Relaxed structures from a DFT study of interstitial Ni at the C core of the basal 90° Shockley partial in SiC (P63mc)

They can include metastable forms and reference structures, such as a clean host or a free molecule. Learned potentials proposed many of the starting structures, and made any amorphous part.

The defect in the dipole's cell (C448NiSi448), relaxed in r2SCAN:
897
Lattice="19.5527 -20.1928 -1.5565 17.7566 20.1928 1.5522 0 0 12.3107" pbc="T T T"
C 17.572 -17.966 -0.023
Si 19.361 -17.341 -0.022
C 19.449 -15.448 -0.02
Si 15.937 -14.797 -0.016
Si 21.236 -14.819 -0.021
C 15.971 -12.908 -0.013
C 21.282 -12.917 -0.018
Si 14.207 -12.279 -0.011
Si 19.511 -12.287 -0.016
Si 24.848 -12.304 -0.021
C 14.21 -10.407 -0.009
C 19.524 -10.396 -0.012
C 24.866 -10.394 -0.015
Si 12.435 -9.798 -0.01
Si 17.747 -9.768 -0.009
Si 23.086 -9.752 -0.013
Si 28.435 -9.764 -0.014
C 12.424 -7.927 -0.014
C 17.73 -7.877 -0.005
C 23.082 -7.843 -0.008
C 28.446 -7.834 -0.008
Si 8.889 -7.335 -0.018
Si 14.185 -7.295 -0.008
Si 19.499 -7.242 -0.006
Si 24.864 -7.197 -0.007
Si 30.239 -7.21 -0.016
C 8.898 -5.474 -0.029
C 14.152 -5.419 -0.005
C 19.449 -5.353 -0.002
C 24.837 -5.285 -0.001
C 30.265 -5.292 -0.021
Si 10.667 -4.901 -0.013
Si 5.421 -4.783 -0.016
Si 15.897 -4.758 -0.001
Si 21.213 -4.706 -0.005
Si 32.086 -4.693 -0.014
Si 26.626 -4.619 0.032
C 10.682 -3.064 -0.009
C 5.502 -2.893 -0.018
C 15.805 -2.869 0.004
C 21.1 -2.811 -0.006
C 32.166 -2.787 -0.021
Si 8.974 -2.42 -0.01
Si 14.028 -2.272 0.012
Si 3.779 -2.225 -0.015
Si 19.282 -2.199 0.002
Si 24.651 -2.115 0.015
Si 30.378 -2.11 -0.031
C 13.807 -0.393 0.036
C 3.938 -0.329 -0.021
C 19.069 -0.314 0.007
C 36.001 -0.305 -0.017
Si 17.255 0.305 0.025
C 26.571 -2.684 0.092
Si 11.991 0.128 0.073
C 9.345 -0.551 0.15
Si 27.172 0.539 0.372
Si 25.083 0.538 1.407
C 20.219 -17.977 1.52
Si 22.024 -17.356 1.521
C 22.11 -15.459 1.519
C 16.803 -15.434 1.521
Si 18.58 -14.808 1.519
Si 23.909 -14.84 1.517
C 13.326 -12.885 1.528
C 18.623 -12.912 1.522
C 23.949 -12.93 1.519
Si 16.857 -12.284 1.525
Si 22.176 -12.29 1.521
C 11.552 -10.413 1.531
C 16.864 -10.401 1.528
C 22.192 -10.391 1.526
C 27.541 -10.409 1.524
Si 9.776 -9.805 1.53
Si 15.09 -9.783 1.53
Si 20.411 -9.761 1.528
Si 25.763 -9.752 1.525
C 9.773 -7.94 1.521
C 15.073 -7.901 1.532
C 20.398 -7.862 1.532
C 25.767 -7.83 1.53
Si 11.545 -7.34 1.531
Si 16.835 -7.262 1.534
Si 22.174 -7.224 1.531
Si 27.554 -7.188 1.535
C 11.536 -5.484 1.533
C 6.272 -5.432 1.521
C 16.788 -5.378 1.539
C 22.128 -5.33 1.535
C 27.563 -5.269 1.547
Si 8.042 -4.849 1.512
Si 13.276 -4.817 1.541
Si 18.541 -4.729 1.538
Si 23.901 -4.675 1.536
Si 29.39 -4.658 1.532
C 8.087 -2.981 1.499
C 2.895 -2.856 1.529
C 18.43 -2.836 1.541
C 23.786 -2.78 1.538
C 29.458 -2.761 1.531
Si 11.486 -2.399 1.545
Si 6.388 -2.262 1.512
Si 21.951 -2.174 1.537
Si 33.118 -2.176 1.522
C 6.508 -0.367 1.499
C 1.328 -0.313 1.535
C 21.703 -0.292 1.535
C 33.356 -0.283 1.494
Si 8.286 0.212 1.452
Si 3.128 0.311 1.536
Si 19.904 0.328 1.548
Si 35.155 0.335 1.514
Si 29.925 0.393 1.522
C 8.73 2.095 1.469
C 3.329 2.202 1.53
C 19.728 2.22 1.548
Si 10.647 2.631 1.544
Si 5.146 2.816 1.523
Si 21.471 2.868 1.544
Si 31.855 2.892 1.539
C 10.638 4.586 1.541
C 5.231 4.712 1.526
C 16.06 4.701 1.549
C 21.396 4.753 1.549
C 31.919 4.778 1.54
Si 7.039 5.317 1.515
Si 12.434 5.269 1.548
Si 17.832 5.351 1.548
Si 28.425 5.458 1.548
C 7.071 7.235 1.53
C 12.428 7.196 1.545
C 17.795 7.248 1.547
C 28.425 7.323 1.545
Si 10.648 7.841 1.542
Si 16.008 7.861 1.547
Si 21.343 7.893 1.547
C 10.657 9.763 1.543
C 16.008 9.758 1.546
C 21.334 9.773 1.545
C 26.646 9.781 1.545
Si 14.23 10.394 1.545
Si 19.562 10.401 1.545
Si 24.872 10.394 1.545
C 14.255 12.303 1.546
C 19.58 12.293 1.543
C 24.874 12.266 1.541
Si 16.044 12.927 1.545
Si 21.356 12.912 1.542
C 16.101 14.822 1.545
C 21.401 14.796 1.54
Si 17.897 15.452 1.543
C 18.006 17.348 1.543
Si 16.256 17.993 1.543
C 13.238 -2.936 1.553
Si 16.629 -2.224 1.552
Si 27.666 -2.094 1.607
Ni 10.63 -0.436 1.631
C 16.4 -0.34 1.57
Si 14.568 0.263 1.605
C 14.371 2.155 1.564
C 30.08 2.287 1.556
C 24.911 2.389 1.554
Si 16.145 2.809 1.556
Si 26.662 2.993 1.603
C 26.664 4.849 1.575
Si 23.147 5.408 1.554
C 23.12 7.288 1.551
Si 26.651 7.919 1.552
C 28.157 -0.24 1.737
C 9.064 -0.512 2.88
C 8.903 -5.482 3.048
Si 8.964 -2.333 3.014
Si 24.692 -2.118 3.046
C 30.818 -0.251 3.012
C 24.418 -0.235 3.003
Si 32.56 0.359 3.046
Si 7.87 2.768 3.03
C 17.566 -17.965 3.056
Si 19.356 -17.338 3.056
C 19.445 -15.446 3.058
Si 15.946 -14.784 3.061
Si 21.233 -14.817 3.056
C 15.977 -12.9 3.065
C 21.279 -12.916 3.059
Si 14.209 -12.282 3.068
Si 19.509 -12.286 3.062
Si 24.85 -12.302 3.058
C 14.212 -10.41 3.07
C 19.523 -10.395 3.067
C 24.867 -10.392 3.064
Si 12.438 -9.803 3.07
Si 17.746 -9.77 3.069
Si 23.086 -9.752 3.065
Si 28.435 -9.761 3.066
C 12.429 -7.937 3.069
C 17.728 -7.878 3.073
C 23.082 -7.842 3.069
C 28.446 -7.832 3.075
Si 8.893 -7.34 3.06
Si 14.186 -7.297 3.074
Si 19.497 -7.243 3.072
Si 24.864 -7.198 3.069
Si 30.239 -7.209 3.075
C 14.155 -5.424 3.08
C 19.447 -5.354 3.076
C 24.839 -5.288 3.071
C 30.268 -5.292 3.083
Si 10.663 -4.88 3.075
Si 5.429 -4.779 3.061
Si 15.894 -4.756 3.082
Si 21.21 -4.708 3.074
Si 32.092 -4.7 3.072
Si 26.629 -4.621 3.076
C 10.676 -3.026 3.097
C 5.521 -2.886 3.059
C 15.799 -2.865 3.093
C 21.093 -2.816 3.075
C 32.185 -2.805 3.074
C 26.579 -2.688 3.079
Si 14.012 -2.265 3.111
Si 3.796 -2.224 3.069
Si 19.279 -2.201 3.081
Si 30.415 -2.114 3.067
C 3.975 -0.329 3.081
C 19.058 -0.317 3.079
C 35.993 -0.302 3.065
Si 0.492 0.324 3.078
Si 5.778 0.279 3.082
Si 17.257 0.305 3.094
Si 22.562 0.362 3.053
C 11.627 2.069 3.111
C 6.026 2.17 3.063
C 17.071 2.198 3.089
C 22.357 2.249 3.085
C 32.706 2.253 3.071
C 27.525 2.377 3.149
Si 13.427 2.749 3.099
Si 18.825 2.842 3.084
Si 24.072 2.933 3.104
Si 34.479 2.87 3.068
Si 29.275 2.998 3.091
C 7.926 4.671 3.054
C 13.359 4.655 3.088
C 18.739 4.729 3.085
C 24.03 4.805 3.103
C 29.298 4.85 3.082
Si 9.742 5.263 3.076
Si 15.144 5.32 3.087
Si 20.499 5.376 3.086
Si 25.782 5.448 3.109
Si 31.068 5.434 3.079
C 9.753 7.198 3.08
C 15.115 7.227 3.085
C 20.463 7.266 3.085
C 25.77 7.315 3.094
Si 13.325 7.844 3.083
Si 7.975 7.863 3.074
Si 18.682 7.879 3.084
Si 23.995 7.91 3.089
Si 29.311 7.917 3.084
C 13.331 9.756 3.083
C 18.676 9.768 3.083
C 23.987 9.779 3.083
Si 11.554 10.412 3.082
Si 16.901 10.397 3.083
Si 22.216 10.401 3.083
C 11.572 12.338 3.085
C 16.925 12.297 3.083
C 22.227 12.284 3.081
Si 13.37 12.946 3.083
Si 18.706 12.923 3.082
Si 24 12.887 3.079
C 13.416 14.847 3.083
C 18.762 14.814 3.082
Si 20.548 15.442 3.08
Si 15.226 15.465 3.083
C 15.33 17.364 3.081
Si 18.911 17.984 3.083
C 13.719 -0.391 3.17
Si 11.794 0.139 3.311
Si 27.875 0.565 3.442
Si 8.503 0.219 4.42
C 8.111 -2.991 4.548
Si 29.968 0.539 4.469
C 8.79 2.11 4.543
C 20.217 -17.975 4.593
Si 22.02 -17.351 4.593
C 22.107 -15.456 4.593
C 16.799 -15.435 4.599
Si 18.577 -14.808 4.598
Si 23.906 -14.836 4.591
C 13.323 -12.893 4.607
C 18.621 -12.912 4.601
C 23.947 -12.928 4.595
Si 16.856 -12.284 4.605
Si 22.174 -12.288 4.598
C 11.554 -10.415 4.609
C 16.864 -10.401 4.608
C 22.192 -10.389 4.603
C 27.541 -10.405 4.602
Si 9.778 -9.811 4.606
Si 15.09 -9.782 4.61
Si 20.412 -9.759 4.606
Si 25.763 -9.749 4.603
C 9.775 -7.949 4.598
C 15.073 -7.9 4.614
C 20.4 -7.86 4.61
C 25.766 -7.827 4.609
Si 11.545 -7.343 4.607
Si 16.834 -7.262 4.613
Si 22.177 -7.221 4.609
Si 27.549 -7.178 4.614
C 11.536 -5.49 4.612
C 6.276 -5.44 4.594
C 16.789 -5.378 4.619
C 22.135 -5.324 4.611
C 27.541 -5.244 4.626
Si 8.049 -4.853 4.582
Si 13.273 -4.817 4.623
Si 18.541 -4.729 4.617
Si 23.913 -4.667 4.609
Si 29.344 -4.607 4.608
C 2.897 -2.855 4.606
C 13.223 -2.939 4.643
C 18.432 -2.837 4.621
C 23.82 -2.765 4.601
C 29.341 -2.633 4.603
Si 6.427 -2.268 4.59
Si 16.636 -2.223 4.629
Si 21.963 -2.172 4.606
Si 33.129 -2.177 4.603
C 6.669 -0.373 4.607
C 1.354 -0.312 4.62
C 16.429 -0.337 4.636
C 21.705 -0.292 4.583
C 33.356 -0.284 4.601
Si 3.172 0.308 4.635
Si 19.905 0.328 4.605
Si 35.152 0.336 4.607
Si 25.123 0.389 4.602
C 3.348 2.2 4.62
C 14.395 2.168 4.632
C 19.724 2.221 4.621
C 24.958 2.287 4.635
C 30.138 2.389 4.619
Si 10.674 2.679 4.623
Si 5.175 2.801 4.62
Si 16.159 2.818 4.627
Si 21.464 2.868 4.621
Si 31.887 2.935 4.613
C 10.651 4.615 4.623
C 5.24 4.704 4.614
C 16.068 4.708 4.624
C 21.394 4.754 4.624
C 31.938 4.807 4.615
Si 7.047 5.316 4.605
Si 12.446 5.286 4.624
Si 17.838 5.355 4.623
Si 23.14 5.421 4.63
Si 28.425 5.447 4.632
C 7.073 7.236 4.613
C 12.433 7.207 4.624
C 17.799 7.251 4.623
C 23.116 7.296 4.627
C 28.426 7.315 4.625
Si 10.651 7.848 4.618
Si 16.011 7.865 4.622
Si 21.341 7.896 4.624
Si 26.652 7.917 4.63
C 10.658 9.768 4.62
C 16.008 9.761 4.621
C 21.332 9.775 4.622
C 26.647 9.777 4.622
Si 14.231 10.398 4.62
Si 19.562 10.403 4.622
Si 24.872 10.392 4.621
C 14.255 12.307 4.621
C 19.581 12.295 4.62
C 24.875 12.264 4.616
Si 16.045 12.928 4.621
Si 21.357 12.914 4.619
C 16.101 14.824 4.621
C 21.406 14.8 4.617
Si 17.897 15.453 4.62
C 18.005 17.351 4.622
Si 16.253 17.994 4.621
Si 11.458 -2.402 4.675
Si 27.386 -2.064 4.674
Si 14.616 0.275 4.654
Si 26.668 2.975 4.677
C 26.661 4.835 4.651
C 26.897 -0.232 4.8
C 11.072 -0.587 4.969
C 9.546 -0.553 5.684
Si 9.004 -2.381 6.04
C 17.567 -17.965 6.13
Si 19.355 -17.338 6.129
C 19.445 -15.446 6.134
Si 15.936 -14.797 6.139
Si 21.231 -14.815 6.131
C 15.971 -12.908 6.142
C 21.279 -12.914 6.136
Si 14.207 -12.28 6.145
Si 19.509 -12.286 6.139
Si 24.849 -12.3 6.133
C 14.21 -10.409 6.148
C 19.523 -10.395 6.144
C 24.867 -10.391 6.14
Si 17.747 -9.768 6.146
Si 23.086 -9.751 6.143
Si 28.436 -9.759 6.142
C 23.082 -7.842 6.147
C 28.446 -7.831 6.148
Si 8.892 -7.354 6.133
Si 19.499 -7.242 6.15
Si 24.864 -7.196 6.148
Si 30.239 -7.208 6.139
C 8.903 -5.508 6.117
C 30.265 -5.291 6.134
Si 5.422 -4.798 6.128
Si 32.085 -4.693 6.141
C 5.509 -2.912 6.113
C 21.103 -2.811 6.149
C 32.165 -2.787 6.134
Si 3.803 -2.229 6.143
Si 30.377 -2.11 6.124
C 24.24 -0.26 6.107
C 36.005 -0.304 6.137
C 30.638 -0.218 6.076
Si 0.491 0.325 6.146
Si 22.497 0.353 6.133
Si 32.491 0.369 6.117
C 32.692 2.255 6.149
Si 7.95 2.74 6.11
Si 34.473 2.867 6.148
C 7.949 4.66 6.139
Si 12.436 -9.8 6.15
C 12.426 -7.931 6.152
C 17.73 -7.877 6.151
Si 14.184 -7.294 6.155
C 14.152 -5.419 6.163
C 19.45 -5.353 6.153
C 24.837 -5.284 6.154
Si 10.662 -4.907 6.158
Si 15.895 -4.756 6.16
Si 21.214 -4.706 6.15
Si 26.626 -4.618 6.187
C 10.675 -3.083 6.185
C 15.804 -2.865 6.171
C 26.571 -2.684 6.247
Si 14.024 -2.262 6.179
Si 19.286 -2.199 6.156
Si 24.651 -2.114 6.17
C 13.83 -0.374 6.207
C 4.061 -0.336 6.181
C 19.079 -0.313 6.157
Si 5.942 0.251 6.203
Si 17.269 0.309 6.17
C 11.697 2.112 6.164
C 6.09 2.152 6.163
C 17.074 2.202 6.168
C 22.347 2.248 6.156
C 27.513 2.356 6.228
Si 13.471 2.789 6.164
Si 18.829 2.842 6.163
Si 24.066 2.937 6.157
Si 29.266 2.946 6.174
C 13.383 4.683 6.164
C 18.742 4.73 6.163
C 24.027 4.807 6.162
C 29.292 4.819 6.168
Si 9.755 5.285 6.154
Si 15.16 5.335 6.162
Si 20.501 5.376 6.164
Si 25.782 5.446 6.183
Si 31.062 5.422 6.158
C 9.756 7.212 6.158
C 15.124 7.237 6.162
C 20.465 7.266 6.163
C 25.77 7.313 6.171
Si 7.976 7.87 6.152
Si 13.334 7.855 6.159
Si 18.684 7.88 6.162
Si 23.995 7.909 6.166
Si 29.311 7.917 6.162
C 13.335 9.761 6.16
C 18.675 9.768 6.16
C 23.987 9.776 6.161
Si 11.557 10.41 6.16
Si 16.901 10.398 6.16
Si 22.216 10.399 6.16
C 11.578 12.328 6.163
C 16.924 12.298 6.16
C 22.227 12.282 6.157
Si 13.373 12.944 6.163
Si 18.706 12.923 6.159
Si 24.001 12.882 6.154
C 13.422 14.844 6.165
C 18.762 14.813 6.158
Si 20.548 15.441 6.156
Si 15.229 15.464 6.161
C 15.336 17.362 6.161
Si 18.916 17.984 6.161
Si 12.038 0.216 6.279
Si 27.171 0.539 6.527
Si 9.46 0.22 7.406
Si 8.04 -4.875 7.634
C 8.078 -3.03 7.561
C 33.353 -0.283 7.647
Si 25.082 0.538 7.562
C 8.979 2.114 7.591
C 20.212 -17.976 7.666
Si 22.015 -17.351 7.661
C 22.106 -15.456 7.667
C 16.802 -15.434 7.676
Si 18.578 -14.807 7.674
Si 23.904 -14.835 7.66
C 13.326 -12.886 7.684
C 18.622 -12.912 7.678
C 23.947 -12.927 7.67
Si 16.857 -12.284 7.68
Si 22.174 -12.288 7.675
C 11.551 -10.415 7.689
C 16.864 -10.402 7.684
C 22.192 -10.389 7.681
C 27.542 -10.406 7.679
Si 9.776 -9.806 7.688
Si 15.09 -9.783 7.687
Si 20.411 -9.76 7.683
Si 25.763 -9.75 7.68
C 9.772 -7.94 7.682
C 15.076 -7.901 7.69
C 20.399 -7.862 7.688
C 25.767 -7.829 7.686
Si 11.542 -7.335 7.694
Si 16.836 -7.262 7.691
Si 22.174 -7.224 7.687
Si 27.554 -7.188 7.691
C 11.529 -5.477 7.703
C 6.264 -5.447 7.672
C 16.792 -5.378 7.696
C 22.129 -5.33 7.69
C 27.563 -5.268 7.703
Si 13.261 -4.797 7.698
Si 18.544 -4.729 7.693
Si 23.902 -4.675 7.691
Si 29.39 -4.658 7.687
C 2.898 -2.864 7.678
C 13.196 -2.906 7.715
C 18.438 -2.836 7.697
C 23.787 -2.78 7.694
C 29.458 -2.761 7.687
Si 6.376 -2.354 7.662
Si 11.427 -2.317 7.701
Si 16.642 -2.221 7.705
Si 21.952 -2.174 7.692
Si 33.117 -2.176 7.676
C 1.339 -0.314 7.68
C 16.439 -0.335 7.718
C 21.704 -0.291 7.691
Si 3.147 0.309 7.681
Si 14.636 0.285 7.739
Si 19.907 0.329 7.702
Si 35.15 0.336 7.664
Si 29.925 0.393 7.677
C 3.339 2.202 7.682
C 14.397 2.176 7.716
C 19.727 2.222 7.704
C 30.08 2.287 7.712
C 24.91 2.389 7.709
Si 5.168 2.807 7.673
Si 10.765 2.766 7.685
Si 16.164 2.823 7.709
Si 21.471 2.868 7.7
Si 31.854 2.892 7.695
C 5.238 4.708 7.68
C 10.69 4.665 7.696
C 16.071 4.713 7.704
C 21.396 4.753 7.704
C 26.663 4.849 7.731
C 31.918 4.777 7.696
Si 7.046 5.32 7.667
Si 12.472 5.316 7.702
Si 17.84 5.357 7.702
Si 23.147 5.408 7.71
Si 28.425 5.458 7.704
C 7.072 7.239 7.686
C 12.444 7.225 7.701
C 17.8 7.252 7.701
C 23.12 7.288 7.706
C 28.426 7.322 7.701
Si 10.654 7.852 7.698
Si 16.014 7.868 7.701
Si 21.343 7.893 7.702
Si 26.652 7.918 7.708
C 10.659 9.77 7.7
C 16.009 9.763 7.701
C 21.333 9.772 7.699
C 26.647 9.779 7.701
Si 14.231 10.398 7.701
Si 19.561 10.4 7.7
Si 24.871 10.39 7.699
C 14.256 12.305 7.702
C 19.579 12.292 7.698
C 24.872 12.258 7.693
Si 16.045 12.928 7.7
Si 21.355 12.908 7.696
C 16.102 14.822 7.7
C 21.401 14.79 7.692
Si 17.898 15.451 7.698
C 18.008 17.348 7.698
Si 16.257 17.993 7.698
Si 27.666 -2.094 7.763
C 6.727 -0.513 7.832
C 11.208 -0.427 7.792
Si 26.661 2.993 7.759
C 28.156 -0.24 7.893
C 8.214 -0.504 8.541
Si 8.813 -2.333 9.093
Si 7.931 2.74 9.123
C 17.566 -17.966 9.211
Si 19.355 -17.34 9.208
C 19.445 -15.447 9.212
Si 15.947 -14.784 9.218
Si 21.232 -14.817 9.209
C 15.977 -12.9 9.22
C 21.28 -12.916 9.214
Si 14.209 -12.282 9.224
Si 19.51 -12.287 9.218
Si 24.849 -12.303 9.209
C 14.211 -10.41 9.226
C 19.523 -10.396 9.222
C 24.867 -10.394 9.218
Si 12.438 -9.802 9.226
Si 17.747 -9.77 9.224
Si 23.086 -9.752 9.22
Si 28.435 -9.762 9.222
C 12.43 -7.935 9.225
C 17.731 -7.879 9.228
C 23.082 -7.843 9.225
C 28.446 -7.832 9.23
Si 8.888 -7.331 9.216
Si 14.186 -7.293 9.227
Si 19.499 -7.243 9.227
Si 24.865 -7.198 9.225
Si 30.239 -7.209 9.232
C 8.886 -5.467 9.202
C 14.153 -5.415 9.23
C 19.45 -5.354 9.231
C 24.84 -5.288 9.227
C 30.267 -5.292 9.239
Si 5.419 -4.804 9.22
Si 10.63 -4.839 9.213
Si 15.896 -4.754 9.234
Si 21.212 -4.708 9.229
Si 32.092 -4.7 9.227
Si 26.629 -4.621 9.232
C 5.509 -2.925 9.222
C 10.582 -2.944 9.217
C 15.802 -2.861 9.242
C 21.097 -2.816 9.231
C 32.185 -2.805 9.229
C 26.579 -2.688 9.235
Si 14.021 -2.253 9.244
Si 3.788 -2.242 9.219
Si 19.284 -2.2 9.236
Si 24.692 -2.118 9.202
Si 30.415 -2.114 9.223
C 3.951 -0.343 9.227
C 19.066 -0.316 9.236
C 30.818 -0.251 9.167
C 35.984 -0.303 9.211
C 24.417 -0.235 9.159
Si 5.74 0.247 9.23
Si 0.478 0.324 9.216
Si 22.561 0.362 9.209
Si 32.56 0.358 9.201
C 6.052 2.143 9.193
C 17.074 2.202 9.249
C 22.356 2.249 9.241
C 32.705 2.253 9.227
Si 18.828 2.844 9.242
Si 34.478 2.869 9.223
Si 29.275 2.998 9.247
C 7.945 4.654 9.186
C 13.381 4.681 9.244
C 18.741 4.732 9.242
C 29.298 4.85 9.238
Si 9.755 5.277 9.228
Si 15.159 5.334 9.245
Si 20.501 5.377 9.242
Si 31.068 5.433 9.235
C 9.755 7.206 9.236
C 15.123 7.236 9.241
C 20.465 7.267 9.242
Si 7.976 7.868 9.227
Si 13.332 7.855 9.243
Si 18.684 7.88 9.241
Si 23.995 7.91 9.245
Si 29.31 7.916 9.241
C 13.333 9.762 9.242
C 18.675 9.767 9.239
C 23.987 9.777 9.24
Si 11.555 10.414 9.24
Si 16.901 10.397 9.24
Si 22.215 10.397 9.238
C 11.572 12.339 9.241
C 16.924 12.296 9.239
C 22.223 12.278 9.235
Si 13.37 12.947 9.239
Si 18.706 12.92 9.237
Si 23.996 12.877 9.231
C 13.416 14.847 9.238
C 18.761 14.81 9.236
Si 20.548 15.434 9.232
Si 15.226 15.464 9.237
C 15.328 17.363 9.234
Si 18.915 17.982 9.233
C 13.792 -0.368 9.283
Si 11.971 0.228 9.282
Si 17.271 0.31 9.252
C 11.684 2.118 9.252
C 27.525 2.377 9.304
Si 13.468 2.787 9.258
Si 24.071 2.933 9.26
C 24.03 4.805 9.259
Si 25.782 5.448 9.265
C 25.77 7.315 9.251
Si 27.875 0.564 9.598
Si 8.274 0.251 10.267
Si 29.969 0.539 10.625
C 20.216 -17.977 10.746
Si 22.018 -17.353 10.742
C 22.108 -15.458 10.746
Si 23.906 -14.838 10.74
C 23.949 -12.929 10.748
C 11.526 -5.467 10.744
Si 8.039 -4.83 10.74
C 8.093 -2.94 10.727
C 21.704 -0.292 10.741
C 8.763 2.088 10.676
Si 5.155 2.812 10.737
C 5.234 4.709 10.749
Si 7.045 5.31 10.739
C 16.801 -15.436 10.755
Si 18.579 -14.81 10.754
C 13.322 -12.892 10.763
C 18.623 -12.914 10.757
Si 16.857 -12.284 10.76
Si 22.175 -12.29 10.753
C 11.551 -10.412 10.764
C 16.865 -10.401 10.763
C 22.193 -10.391 10.759
C 27.54 -10.411 10.756
Si 9.776 -9.803 10.763
Si 15.09 -9.782 10.763
Si 20.412 -9.76 10.761
Si 25.763 -9.752 10.758
C 9.772 -7.935 10.755
C 15.075 -7.899 10.765
C 20.401 -7.86 10.765
C 25.766 -7.829 10.764
Si 11.541 -7.331 10.753
Si 16.836 -7.262 10.767
Si 22.177 -7.222 10.765
Si 27.549 -7.18 10.769
C 6.274 -5.434 10.759
C 16.791 -5.378 10.771
C 22.136 -5.325 10.767
C 27.54 -5.245 10.782
Si 13.268 -4.81 10.766
Si 18.543 -4.729 10.771
Si 23.913 -4.668 10.765
Si 29.344 -4.607 10.764
C 2.889 -2.862 10.757
C 13.208 -2.922 10.773
C 18.434 -2.837 10.774
C 23.82 -2.765 10.757
C 29.341 -2.633 10.759
Si 11.44 -2.402 10.765
Si 6.384 -2.273 10.761
Si 16.64 -2.222 10.78
Si 21.963 -2.172 10.763
Si 33.129 -2.177 10.758
Si 27.386 -2.064 10.83
C 11.178 -0.496 10.813
C 6.574 -0.38 10.78
C 1.314 -0.314 10.757
C 16.433 -0.337 10.792
C 33.356 -0.285 10.755
Si 3.107 0.311 10.758
Si 14.627 0.279 10.81
Si 19.904 0.328 10.766
Si 35.152 0.335 10.76
Si 25.123 0.388 10.758
C 3.329 2.202 10.751
C 14.394 2.168 10.799
C 19.723 2.221 10.78
C 24.958 2.287 10.791
C 30.138 2.389 10.775
Si 10.679 2.663 10.766
Si 16.16 2.819 10.791
Si 21.464 2.868 10.778
Si 31.888 2.934 10.769
Si 26.668 2.974 10.832
C 10.647 4.601 10.774
C 16.068 4.708 10.784
C 21.393 4.754 10.781
C 26.661 4.835 10.806
C 31.938 4.806 10.772
Si 12.445 5.281 10.78
Si 17.838 5.355 10.782
Si 23.14 5.421 10.786
Si 28.424 5.447 10.787
C 7.073 7.231 10.759
C 12.432 7.203 10.778
C 17.799 7.25 10.78
C 23.116 7.296 10.784
C 28.425 7.315 10.781
Si 10.649 7.845 10.777
Si 16.011 7.865 10.781
Si 21.341 7.896 10.781
Si 26.652 7.918 10.787
C 10.658 9.766 10.778
C 16.008 9.761 10.78
C 21.332 9.774 10.779
C 26.646 9.78 10.78
Si 14.23 10.397 10.78
Si 19.56 10.4 10.778
Si 24.872 10.394 10.778
C 14.255 12.306 10.779
C 19.578 12.291 10.777
C 24.873 12.266 10.773
Si 16.044 12.928 10.778
Si 21.353 12.906 10.774
C 16.1 14.823 10.776
C 21.398 14.787 10.773
Si 17.896 15.451 10.774
C 18.004 17.349 10.771
Si 16.251 17.993 10.772
C 26.897 -0.232 10.956
C 9.77 -0.369 11.137
C 30.64 -0.218 12.232
Si 7.857 2.742 12.243
C 24.24 -0.26 12.263
Si 0.484 0.324 12.302
Si 5.732 0.29 12.287
Si 22.497 0.352 12.29
Si 32.493 0.369 12.274
C 11.644 2.057 12.326
C 6.009 2.172 12.28
C 17.069 2.198 12.33
C 22.348 2.248 12.312
C 32.694 2.254 12.305
Si 13.438 2.757 12.331
Si 18.826 2.839 12.322
Si 24.066 2.937 12.313
Si 29.267 2.946 12.33
Si 34.475 2.866 12.305
C 7.925 4.655 12.276
C 13.361 4.657 12.321
C 18.739 4.728 12.321
C 24.027 4.807 12.317
C 29.292 4.819 12.324
Si 9.739 5.257 12.309
Si 15.146 5.321 12.321
Si 20.5 5.375 12.321
Si 25.782 5.446 12.339
Si 31.061 5.423 12.313
C 9.752 7.194 12.313
C 15.116 7.226 12.318
C 20.464 7.265 12.32
C 25.77 7.314 12.327
Si 13.326 7.842 12.319
Si 7.974 7.861 12.304
Si 18.682 7.878 12.32
Si 23.995 7.91 12.322
Si 29.31 7.918 12.317
C 13.332 9.752 12.318
C 18.675 9.767 12.318
C 23.988 9.779 12.317
Si 11.556 10.407 12.317
Si 16.9 10.396 12.318
Si 22.217 10.401 12.317
C 11.578 12.326 12.319
C 16.923 12.296 12.317
C 22.227 12.284 12.314
Si 13.373 12.943 12.319
Si 18.705 12.921 12.315
Si 24.002 12.886 12.313
C 13.422 14.844 12.32
C 18.759 14.811 12.314
Si 20.544 15.436 12.311
Si 15.229 15.463 12.316
C 15.336 17.362 12.315
Si 18.906 17.982 12.311
C 27.514 2.356 12.383
